Relaxed point defects in Tm4Ge3Si (Pmm2)

Each is one defect in a periodic cell, named by the atoms that it adds and removes. Nearby atoms may have rearranged, and its site needn't be the most stable one. Unless it was free, the lattice is the bulk crystal's, which may come from another functional.

One Tm vacancy (Ge24Si8Tm31), relaxed in r2SCAN:
63
Lattice="7.7323 8.3855 0 -7.7323 0 -10.483 -15.4646 16.7711 -20.9659" pbc="T T T"
Ge -19.372 18.833 -29.17
Ge -15.424 23.094 -29.17
Tm -19.343 14.68 -26.23
Tm -15.47 18.853 -26.201
Ge -17.434 16.771 -25.697
Ge -13.532 20.964 -25.683
Ge -11.607 20.962 -23.859
Ge -15.465 16.771 -23.811
Tm -13.532 14.681 -23.252
Tm -13.532 18.861 -23.252
Tm -9.67 18.867 -23.278
Tm -9.66 23.06 -23.278
Tm -15.458 12.563 -20.965
Tm -7.743 16.771 -20.961
Tm -11.616 16.771 -20.905
Si -13.532 10.463 -20.373
Si -9.685 14.661 -20.367
Si -9.685 18.881 -20.367
Si -13.532 14.653 -20.348
Ge -11.639 14.709 -18.687
Ge -11.583 10.472 -18.639
Ge -7.748 14.685 -18.639
Ge -7.748 18.858 -18.639
Tm -9.665 12.578 -18.078
Tm -9.677 16.771 -18.078
Tm -5.799 16.771 -18.063
Tm -5.799 20.92 -18.081
Tm -11.593 6.304 -15.718
Tm -11.593 10.467 -15.718
Tm -7.72 10.477 -15.747
Tm -7.738 14.69 -15.718
Ge -9.629 8.386 -15.214
Ge -9.665 12.578 -15.181
Ge -5.799 12.578 -15.2
Ge -5.799 16.771 -15.148
Ge -7.729 8.386 -13.374
Ge -7.724 12.58 -13.376
Ge -3.875 12.58 -13.376
Ge -3.865 16.771 -13.328
Tm -5.799 6.295 -12.779
Tm -5.799 10.476 -12.779
Tm -1.928 10.482 -12.795
Tm -1.938 14.675 -12.795
Tm -7.726 4.208 -10.482
Tm -3.872 4.208 -10.482
Tm -3.856 8.386 -10.478
Tm -3.872 12.563 -10.482
Tm 0.017 8.386 -10.422
Si -5.799 2.119 -9.865
Si -5.799 6.308 -9.89
Si -1.914 6.275 -9.884
Si -1.914 10.496 -9.884
Ge -3.851 6.299 -8.156
Ge 0.041 10.448 -8.204
Tm -1.933 4.193 -7.595
Tm -1.922 8.386 -7.595
Tm 1.933 12.622 -7.598
Tm -3.878 2.091 -5.264
Tm 0.012 6.295 -5.264
Ge -1.933 4.193 -4.698
Ge 1.933 8.386 -4.659
Ge 0.009 4.191 -2.893
Ge 3.863 8.386 -2.891

One Ge vacancy (Ge23Si8Tm32), relaxed in r2SCAN:
63
Lattice="7.7323 8.3855 0 -7.7323 0 -10.483 -15.4646 16.7711 -20.9659" pbc="T T T"
Ge -19.328 18.869 -29.127
Ge -15.465 23.064 -29.132
Tm -15.465 18.874 -26.212
Tm -11.606 23.094 -26.204
Ge -17.371 16.771 -25.683
Ge -13.525 20.964 -25.666
Ge -15.465 16.771 -23.861
Ge -11.598 20.964 -23.844
Tm -13.534 14.668 -23.279
Tm -9.688 18.825 -23.274
Tm -13.534 18.874 -23.279
Tm -9.663 23.053 -23.279
Tm -15.465 12.572 -20.968
Tm -11.598 12.578 -20.962
Tm -11.586 16.771 -20.962
Tm -7.732 16.771 -20.939
Si -13.528 10.478 -20.373
Si -13.533 14.672 -20.374
Si -9.669 14.679 -20.373
Si -9.669 18.863 -20.373
Ge -11.602 10.484 -18.644
Ge -11.595 14.673 -18.644
Ge -7.732 14.671 -18.65
Ge -7.732 18.871 -18.65
Tm -9.666 12.574 -18.07
Tm -9.654 16.771 -18.08
Tm -5.811 16.771 -18.08
Tm -5.799 20.969 -18.07
Tm -11.591 6.323 -15.721
Tm -11.591 10.448 -15.721
Tm -7.732 10.45 -15.713
Tm -7.732 14.669 -15.729
Ge -9.671 12.578 -15.183
Ge -5.793 12.578 -15.183
Ge -5.826 16.771 -15.2
Ge -9.632 8.386 -15.099
Ge -7.732 12.517 -13.379
Ge -3.866 12.578 -13.361
Ge -3.888 16.771 -13.371
Tm -5.777 6.332 -12.791
Tm -5.777 10.44 -12.791
Tm -1.93 10.489 -12.796
Tm -1.956 14.717 -12.791
Tm -7.732 4.199 -10.485
Tm -3.866 4.193 -10.479
Tm -3.878 8.386 -10.479
Si -5.8 2.099 -9.891
Si -5.795 6.293 -9.89
Si -1.932 6.286 -9.891
Si -1.932 10.485 -9.891
Ge -3.869 6.287 -8.161
Ge 0 10.479 -8.166
Tm -1.934 4.197 -7.587
Tm -1.945 8.386 -7.569
Tm 1.945 8.386 -7.569
Tm 1.934 12.574 -7.587
Tm 0 6.321 -5.23
Tm 3.858 10.448 -5.238
Ge -1.939 4.193 -4.7
Ge 1.899 8.386 -4.616
Ge 0 4.254 -2.896
Ge 3.888 8.386 -2.888
Tm 0 0 0

One Si vacancy (Ge24Si7Tm32), relaxed in r2SCAN:
63
Lattice="7.7323 8.3855 0 -7.7323 0 -10.483 -15.4646 16.7711 -20.9659" pbc="T T T"
Ge -19.324 18.867 -29.196
Ge -15.466 23.071 -29.131
Tm -19.331 14.681 -26.212
Tm -15.456 18.867 -26.207
Ge -17.394 16.767 -25.668
Ge -13.532 20.967 -25.671
Ge -15.471 16.781 -23.848
Ge -11.592 20.954 -23.848
Tm -13.532 14.687 -23.267
Tm -13.532 18.867 -23.325
Tm -9.666 18.867 -23.268
Tm -9.665 23.06 -23.272
Tm -11.605 12.588 -20.955
Tm -11.551 16.798 -20.96
Tm -11.551 20.937 -20.96
Tm -7.726 20.973 -20.955
Si -13.532 10.482 -20.361
Si -13.532 14.74 -20.367
Si -9.665 14.675 -20.378
Si -9.637 18.867 -20.366
Ge -11.633 10.482 -18.641
Ge -11.597 14.685 -18.648
Ge -7.734 14.664 -18.648
Ge -7.698 18.867 -18.641
Tm -9.671 12.551 -18.075
Tm -9.66 16.799 -18.075
Tm -5.799 16.759 -18.074
Tm -5.799 20.976 -18.074
Tm -11.599 6.283 -15.729
Tm -7.747 10.482 -15.742
Tm -7.732 14.669 -15.729
Tm -3.875 18.867 -15.724
Ge -9.669 8.382 -15.185
Ge -9.669 12.582 -15.185
Ge -5.799 12.574 -15.185
Ge -5.799 16.768 -15.188
Ge -7.728 8.38 -13.369
Ge -7.728 12.584 -13.369
Ge -3.87 12.584 -13.369
Ge -3.86 16.781 -13.365
Tm -5.799 6.277 -12.784
Tm -5.799 10.482 -12.784
Tm -1.933 10.482 -12.785
Tm -1.933 14.675 -12.789
Tm -3.872 8.376 -10.472
Tm -0.047 8.413 -10.477
Tm -0.047 12.551 -10.477
Tm 0.006 16.761 -10.472
Si -5.799 6.224 -9.884
Si -1.933 6.289 -9.895
Si -1.961 10.482 -9.883
Ge -3.864 6.279 -8.165
Ge -0.007 10.482 -8.23
Tm -1.927 4.165 -7.593
Tm -1.939 8.413 -7.593
Tm 1.933 8.434 -7.609
Tm 1.933 12.53 -7.609
Tm -3.851 2.096 -5.259
Tm 0 6.295 -5.246
Ge -1.929 4.197 -4.702
Ge 1.933 8.39 -4.702
Ge -0.006 4.183 -2.882
Ge 3.862 8.38 -2.886
